Relaxed structures from a DFT study of these cases:
- N,N-dimethylaniline adsorbed on bare W(110)
- the reaction PhNMe2 → C8H10N* + H* (by C-H scission; PhNMe2 = N,N-dimethylaniline) on bare W(110)

They can include metastable forms and reference structures, such as a clean host or a free molecule. Learned potentials proposed many of the starting structures, and made any amorphous part.

A slab (C8H11NW64), relaxed in r2SCAN+rVV10 with the first 32 atoms held:
84
Lattice="10.9511 0 0 -3.6504 10.3248 0 0 0 27.5" pbc="T T F"
W 0.913 1.291 6
W 3.65 1.291 6
W 6.388 1.291 6
W 9.126 1.291 6
W 0 3.872 6
W 2.738 3.872 6
W 5.476 3.872 6
W 8.213 3.872 6
W -0.913 6.453 6
W 1.825 6.453 6
W 4.563 6.453 6
W 7.301 6.453 6
W -1.825 9.034 6
W 0.913 9.034 6
W 3.65 9.034 6
W 6.388 9.034 6
W 0 0 8.235
W 2.738 0 8.235
W 5.476 0 8.235
W 8.213 0 8.235
W -0.913 2.581 8.235
W 1.825 2.581 8.235
W 4.563 2.581 8.235
W 7.301 2.581 8.235
W -1.825 5.162 8.235
W 0.913 5.162 8.235
W 3.65 5.162 8.235
W 6.388 5.162 8.235
W -2.738 7.744 8.235
W 0 7.744 8.235
W 2.738 7.744 8.235
W 5.476 7.744 8.235
W 0.897 1.291 10.485
W 3.637 1.298 10.481
W 6.388 1.289 10.468
W 9.132 1.271 10.469
W 0.013 3.872 10.468
W 2.738 3.888 10.471
W 5.482 3.869 10.467
W 8.226 3.867 10.479
W -0.9 6.447 10.482
W 4.569 6.448 10.485
W 1.834 6.463 10.464
W 7.305 6.452 10.471
W -1.837 9.04 10.479
W 0.912 9.033 10.472
W 3.649 9.033 10.483
W 6.391 9.024 10.478
W 4.596 2.573 12.63
W 7.285 2.57 12.628
W 6.401 5.148 12.643
W 3.667 5.157 12.624
W -2.735 7.733 12.633
W -0.002 7.748 12.633
W 2.736 7.736 12.63
W 5.482 7.735 12.639
W -0.877 10.301 12.622
W 1.831 10.319 12.648
W 4.555 10.318 12.612
W 0.024 0.006 12.744
W 1.878 2.573 12.749
W 10.017 2.592 12.696
W 0.924 5.159 12.734
W 9.08 5.177 12.652
C -0.741 4.227 14.583
C 0.244 1.964 14.816
C 1.582 2.555 14.917
C -0.928 2.797 14.872
C 1.687 4.01 14.863
H -1.624 4.836 14.873
C 0.543 4.874 14.877
N 0.094 0.513 15.015
H 2.167 0.066 15.238
H 8.927 0.503 15.218
H 2.626 4.41 15.237
H 9.131 2.49 15.397
H 2.343 2.048 15.492
H 0.565 5.784 15.464
C 9.81 0.139 15.745
C -2.431 10.216 15.749
H -2.6 9.141 15.765
H 6.111 9.378 15.772
H 1.27 0.285 16.771
H 9.832 0.546 16.762

A slab (C8H11NW64), relaxed in r2SCAN+rVV10 with the first 32 atoms held:
84
Lattice="10.9511 0 0 -3.6504 10.3248 0 0 0 27.5" pbc="T T F"
W 0.913 1.291 6
W 3.65 1.291 6
W 6.388 1.291 6
W 9.126 1.291 6
W 0 3.872 6
W 2.738 3.872 6
W 5.476 3.872 6
W 8.213 3.872 6
W -0.913 6.453 6
W 1.825 6.453 6
W 4.563 6.453 6
W 7.301 6.453 6
W -1.825 9.034 6
W 0.913 9.034 6
W 3.65 9.034 6
W 6.388 9.034 6
W 0 0 8.235
W 2.738 0 8.235
W 5.476 0 8.235
W 8.213 0 8.235
W -0.913 2.581 8.235
W 1.825 2.581 8.235
W 4.563 2.581 8.235
W 7.301 2.581 8.235
W -1.825 5.162 8.235
W 0.913 5.162 8.235
W 3.65 5.162 8.235
W 6.388 5.162 8.235
W -2.738 7.744 8.235
W 0 7.744 8.235
W 2.738 7.744 8.235
W 5.476 7.744 8.235
W 0.917 1.285 10.482
W 3.653 1.289 10.466
W 6.39 1.293 10.471
W 9.128 1.289 10.485
W -0.003 3.861 10.461
W 2.719 3.871 10.47
W 5.464 3.88 10.484
W 8.212 3.869 10.47
W -0.897 6.445 10.481
W 1.823 6.455 10.491
W 4.558 6.47 10.47
W 7.303 6.451 10.466
W -1.813 9.026 10.48
W 0.926 9.022 10.481
W 3.66 9.041 10.462
W 6.394 9.032 10.482
W 2.743 0.013 12.623
W 5.488 0.015 12.614
W 8.217 0.001 12.627
W -0.911 2.578 12.627
W 1.841 2.573 12.629
W 4.595 2.555 12.629
W 6.423 5.141 12.629
W 9.117 5.146 12.613
W 5.489 7.731 12.629
W 8.202 7.734 12.623
W 7.308 2.576 12.653
W 0.903 5.149 12.728
W 3.686 5.138 12.748
W -0.037 7.769 12.735
W 2.747 7.758 12.728
W -3.646 10.321 12.653
C 2.225 4.653 14.766
C 3.655 6.678 14.768
C 3.567 5.222 14.893
C 1.035 5.465 14.928
C 1.187 6.903 14.867
C 2.492 7.527 14.928
N 0.016 7.731 15.039
H 2.131 3.619 15.102
H 4.598 7.112 15.103
H -1.401 6.155 15.235
H 1.026 9.593 15.235
H 4.307 4.699 15.486
H 0.211 5.03 15.472
H 2.626 8.449 15.473
C -1.122 7.083 15.727
H -1.972 7.763 15.658
C 0.246 9.019 15.728
H -0.68 9.592 15.662
H -0.871 6.902 16.778
H 0.503 8.841 16.779

A slab (C8H11NW64), relaxed in r2SCAN+rVV10 with the first 32 atoms held:
84
Lattice="10.9511 0 0 -3.6504 10.3248 0 0 0 27.5" pbc="T T F"
W 0.913 1.291 6
W 3.65 1.291 6
W 6.388 1.291 6
W 9.126 1.291 6
W 0 3.872 6
W 2.738 3.872 6
W 5.476 3.872 6
W 8.213 3.872 6
W -0.913 6.453 6
W 1.825 6.453 6
W 4.563 6.453 6
W 7.301 6.453 6
W -1.825 9.034 6
W 0.913 9.034 6
W 3.65 9.034 6
W 6.388 9.034 6
W 0 0 8.235
W 2.738 0 8.235
W 5.476 0 8.235
W 8.213 0 8.235
W -0.913 2.581 8.235
W 1.825 2.581 8.235
W 4.563 2.581 8.235
W 7.301 2.581 8.235
W -1.825 5.162 8.235
W 0.913 5.162 8.235
W 3.65 5.162 8.235
W 6.388 5.162 8.235
W -2.738 7.744 8.235
W 0 7.744 8.235
W 2.738 7.744 8.235
W 5.476 7.744 8.235
W 0.915 1.28 10.478
W 3.639 1.296 10.478
W 6.388 1.29 10.472
W 9.125 1.289 10.483
W 0.006 3.852 10.469
W 2.721 3.872 10.485
W 5.462 3.879 10.481
W 8.213 3.871 10.467
W -0.901 6.448 10.479
W 1.839 6.454 10.468
W 4.563 6.469 10.471
W 7.307 6.45 10.467
W -1.821 9.034 10.471
W 0.925 9.028 10.481
W 3.659 9.044 10.464
W 6.394 9.03 10.485
W 5.474 0.003 12.632
W 4.598 2.558 12.622
W 7.306 2.575 12.648
W 10.03 2.575 12.612
W 6.421 5.154 12.63
W 9.109 5.151 12.628
W -2.725 7.729 12.643
W 5.492 7.738 12.624
W -3.644 10.317 12.639
W -0.91 10.314 12.633
W 4.561 10.318 12.63
W 1.849 2.587 12.742
W 0.891 5.173 12.697
W 3.703 5.154 12.749
W 2.75 7.741 12.733
W -0.046 7.758 12.653
C 1.08 6.804 14.586
C 2.068 4.542 14.817
C 3.405 5.135 14.916
C 0.895 5.374 14.873
C 3.509 6.59 14.862
H 0.196 7.412 14.876
C 2.364 7.453 14.877
N 1.92 3.092 15.014
H 3.994 2.648 15.235
H -0.199 3.077 15.216
H 4.448 6.992 15.235
H 0.003 5.064 15.396
H 4.167 4.629 15.491
H 2.385 8.363 15.464
C 3.046 2.471 15.747
C 0.685 2.715 15.743
H 2.879 1.395 15.762
H 0.639 1.628 15.768
H 3.097 2.863 16.77
H 0.705 3.12 16.761

A slab (C8H11NW64), relaxed in r2SCAN+rVV10 with the first 32 atoms held:
84
Lattice="10.9511 0 0 -3.6504 10.3248 0 0 0 27.5" pbc="T T F"
W 0.913 1.291 6
W 3.65 1.291 6
W 6.388 1.291 6
W 9.126 1.291 6
W 0 3.872 6
W 2.738 3.872 6
W 5.476 3.872 6
W 8.213 3.872 6
W -0.913 6.453 6
W 1.825 6.453 6
W 4.563 6.453 6
W 7.301 6.453 6
W -1.825 9.034 6
W 0.913 9.034 6
W 3.65 9.034 6
W 6.388 9.034 6
W 0 0 8.235
W 2.738 0 8.235
W 5.476 0 8.235
W 8.213 0 8.235
W -0.913 2.581 8.235
W 1.825 2.581 8.235
W 4.563 2.581 8.235
W 7.301 2.581 8.235
W -1.825 5.162 8.235
W 0.913 5.162 8.235
W 3.65 5.162 8.235
W 6.388 5.162 8.235
W -2.738 7.744 8.235
W 0 7.744 8.235
W 2.738 7.744 8.235
W 5.476 7.744 8.235
W 0.915 1.288 10.486
W 3.657 1.286 10.484
W 6.395 1.285 10.47
W 9.126 1.292 10.473
W 0.001 3.869 10.472
W 2.732 3.861 10.465
W 5.461 3.872 10.475
W 8.2 3.881 10.483
W 1.837 6.445 10.485
W 4.57 6.442 10.468
W -0.906 6.45 10.471
W 7.296 6.469 10.474
W -1.818 9.029 10.483
W 0.913 9.033 10.471
W 3.663 9.027 10.484
W 6.394 9.043 10.465
W -0.901 2.58 12.641
W 1.832 2.582 12.626
W 4.577 2.569 12.622
W 7.322 2.56 12.623
W -1.784 5.148 12.628
W 0.909 5.154 12.638
W -2.719 7.732 12.633
W 0.007 7.733 12.643
W 2.698 7.765 12.642
W -3.639 10.323 12.62
W 1.824 10.31 12.634
W 8.215 0.005 12.659
W 3.653 5.156 12.739
W 5.482 7.764 12.728
W -0.905 10.318 12.65
W 6.435 5.14 12.769
C 3.941 6.944 14.533
C 6.401 6.731 14.712
H 3.063 7.565 14.829
C 5.246 7.632 14.838
H 8.591 0.066 14.866
C 4.942 4.716 14.899
C 6.282 5.28 14.923
C 3.767 5.529 14.901
H 7.338 7.169 15.075
H 4.849 3.691 15.254
H 2.885 5.207 15.442
H 7.046 4.77 15.496
H 3.469 9.63 15.596
C 4.549 9.797 15.725
N 5.343 8.606 15.882
H 8.346 0.122 16.591
C 5.171 8.013 17.207
H 5.806 7.131 17.293
H 4.13 7.711 17.405
H 5.472 8.734 17.969

A slab (C8H11NW64), relaxed in r2SCAN+rVV10 with the first 32 atoms held:
84
Lattice="10.9511 0 0 -3.6504 10.3248 0 0 0 27.5" pbc="T T F"
W 0.913 1.291 6
W 3.65 1.291 6
W 6.388 1.291 6
W 9.126 1.291 6
W 0 3.872 6
W 2.738 3.872 6
W 5.476 3.872 6
W 8.213 3.872 6
W -0.913 6.453 6
W 1.825 6.453 6
W 4.563 6.453 6
W 7.301 6.453 6
W -1.825 9.034 6
W 0.913 9.034 6
W 3.65 9.034 6
W 6.388 9.034 6
W 0 0 8.235
W 2.738 0 8.235
W 5.476 0 8.235
W 8.213 0 8.235
W -0.913 2.581 8.235
W 1.825 2.581 8.235
W 4.563 2.581 8.235
W 7.301 2.581 8.235
W -1.825 5.162 8.235
W 0.913 5.162 8.235
W 3.65 5.162 8.235
W 6.388 5.162 8.235
W -2.738 7.744 8.235
W 0 7.744 8.235
W 2.738 7.744 8.235
W 5.476 7.744 8.235
W -0.917 6.435 10.45
W 0.925 1.28 10.483
W 3.652 1.287 10.481
W 6.384 1.311 10.468
W 9.131 1.294 10.481
W -0.002 3.848 10.462
W 2.736 3.873 10.485
W 5.453 3.889 10.49
W 8.204 3.867 10.478
W 1.819 6.449 10.504
W 4.541 6.464 10.488
W 7.296 6.455 10.462
W -1.8 9.023 10.492
W 0.936 9.032 10.49
W 6.4 9.034 10.462
W 3.656 9.052 10.454
W 5.499 0.047 12.641
W 8.261 0.034 12.596
W -0.909 2.575 12.643
W 1.83 2.558 12.635
W 4.552 2.585 12.641
W 7.295 2.587 12.645
W 0.876 5.106 12.613
W 9.08 5.139 12.597
W 6.372 5.177 12.64
W 8.2 7.718 12.632
W 5.5 7.777 12.613
W -3.625 10.309 12.65
W 2.811 7.817 12.742
W -0.922 10.302 12.676
W 3.663 5.161 12.781
W -0.059 7.687 12.754
C 0.951 6.444 14.599
C 1.923 9.07 14.619
C 2.408 6.658 14.807
C 0.462 8.861 14.768
H 0.557 5.457 14.891
H 2.291 10.06 14.936
C 0.018 7.517 14.951
C 2.843 7.995 14.984
N 3.299 5.526 15.062
H -0.128 9.669 15.204
H 1.825 4.004 15.312
H 5.072 6.684 15.273
H -0.915 7.286 15.445
H 3.793 8.248 15.425
C 2.677 4.426 15.84
H 5.167 5.029 15.847
C 4.525 5.908 15.804
H 3.421 3.636 15.936
H 2.38 4.789 16.831
H 4.264 6.239 16.816

A slab (C8H11NW64), relaxed in r2SCAN+rVV10 with the first 32 atoms held:
84
Lattice="10.9511 0 0 -3.6504 10.3248 0 0 0 27.5" pbc="T T F"
W 0.913 1.291 6
W 3.65 1.291 6
W 6.388 1.291 6
W 9.126 1.291 6
W 0 3.872 6
W 2.738 3.872 6
W 5.476 3.872 6
W 8.213 3.872 6
W -0.913 6.453 6
W 1.825 6.453 6
W 4.563 6.453 6
W 7.301 6.453 6
W -1.825 9.034 6
W 0.913 9.034 6
W 3.65 9.034 6
W 6.388 9.034 6
W 0 0 8.235
W 2.738 0 8.235
W 5.476 0 8.235
W 8.213 0 8.235
W -0.913 2.581 8.235
W 1.825 2.581 8.235
W 4.563 2.581 8.235
W 7.301 2.581 8.235
W -1.825 5.162 8.235
W 0.913 5.162 8.235
W 3.65 5.162 8.235
W 6.388 5.162 8.235
W -2.738 7.744 8.235
W 0 7.744 8.235
W 2.738 7.744 8.235
W 5.476 7.744 8.235
W 0.913 1.291 10.484
W 3.654 1.285 10.483
W 6.392 1.283 10.468
W 9.125 1.292 10.477
W -0.001 3.873 10.476
W 2.734 3.863 10.459
W 5.463 3.869 10.473
W 8.199 3.882 10.49
W 1.836 6.446 10.485
W 4.572 6.447 10.464
W -0.904 6.452 10.467
W 7.299 6.466 10.473
W -1.819 9.033 10.483
W 0.913 9.034 10.474
W 3.661 9.027 10.485
W 6.395 9.04 10.459
W 8.217 0.005 12.633
W -0.894 2.569 12.644
W 1.827 2.581 12.626
W 4.571 2.572 12.617
W 0.91 5.158 12.634
W -2.727 7.739 12.616
W 0.01 7.737 12.64
W 2.7 7.771 12.65
W -3.65 10.324 12.626
W -0.906 10.321 12.646
W 1.835 10.318 12.64
W 7.323 2.559 12.652
W -1.796 5.15 12.651
W 3.647 5.161 12.729
W 5.475 7.747 12.731
W 6.416 5.143 12.751
C 3.906 6.92 14.602
C 4.928 4.674 14.758
C 6.363 6.697 14.76
H 7.594 2.749 14.936
C 3.729 5.491 14.866
H 3.029 7.542 14.879
C 5.195 7.559 14.868
H 9.061 4.891 14.956
C 6.282 5.235 14.959
H 4.804 3.644 15.088
H 7.295 7.155 15.087
H 2.901 5.144 15.472
H 5.249 8.457 15.472
C 7.164 3.166 15.894
N 7.171 4.602 15.879
C 8.515 5.105 15.921
H 6.173 2.746 16.033
H 8.562 6.174 16.105
H 7.817 2.808 16.687
H 9.073 4.585 16.698

A slab (C8H11NW64), relaxed in r2SCAN+rVV10 with the first 32 atoms held:
84
Lattice="10.9511 0 0 -3.6504 10.3248 0 0 0 27.5" pbc="T T F"
W 0.913 1.291 6
W 3.65 1.291 6
W 6.388 1.291 6
W 9.126 1.291 6
W 0 3.872 6
W 2.738 3.872 6
W 5.476 3.872 6
W 8.213 3.872 6
W -0.913 6.453 6
W 1.825 6.453 6
W 4.563 6.453 6
W 7.301 6.453 6
W -1.825 9.034 6
W 0.913 9.034 6
W 3.65 9.034 6
W 6.388 9.034 6
W 0 0 8.235
W 2.738 0 8.235
W 5.476 0 8.235
W 8.213 0 8.235
W -0.913 2.581 8.235
W 1.825 2.581 8.235
W 4.563 2.581 8.235
W 7.301 2.581 8.235
W -1.825 5.162 8.235
W 0.913 5.162 8.235
W 3.65 5.162 8.235
W 6.388 5.162 8.235
W -2.738 7.744 8.235
W 0 7.744 8.235
W 2.738 7.744 8.235
W 5.476 7.744 8.235
W 0.903 1.288 10.478
W 3.641 1.299 10.482
W 6.388 1.289 10.473
W 9.133 1.269 10.464
W 0.013 3.871 10.461
W 2.739 3.892 10.465
W 5.482 3.871 10.471
W 8.227 3.864 10.479
W -0.897 6.441 10.484
W 4.569 6.449 10.485
W 1.837 6.462 10.463
W 7.308 6.452 10.48
W -1.833 9.039 10.484
W 0.913 9.037 10.476
W 3.65 9.034 10.484
W 6.392 9.022 10.475
W 4.582 2.581 12.635
W 7.301 2.551 12.645
W 3.668 5.15 12.62
W 6.397 5.153 12.641
W -2.723 7.714 12.642
W 0.025 7.735 12.628
W 2.745 7.74 12.634
W 5.479 7.73 12.642
W 4.575 10.295 12.607
W 0.01 0.004 12.729
W 1.883 2.599 12.726
W 10.028 2.593 12.69
W 0.927 5.162 12.74
W 9.092 5.17 12.652
W -0.893 10.289 12.665
W 1.819 10.301 12.674
H 5.833 1.661 13.747
C -0.713 4.191 14.594
C -2.314 9.984 14.567
C 0.333 1.95 14.722
C -0.875 2.747 14.844
C 1.73 4.009 14.848
H 2.33 0.083 14.859
N 0.186 0.51 14.873
C 1.659 2.551 14.892
H -1.597 4.782 14.904
C 0.568 4.852 14.882
H -2.418 9.041 15.103
H 2.664 4.429 15.216
H 9.228 2.408 15.423
H 2.401 2.034 15.49
H 0.582 5.757 15.476
H 9.258 0.427 15.814
H 6.556 9.275 15.884
C 10.263 0.035 15.953
H 10.66 0.339 16.927
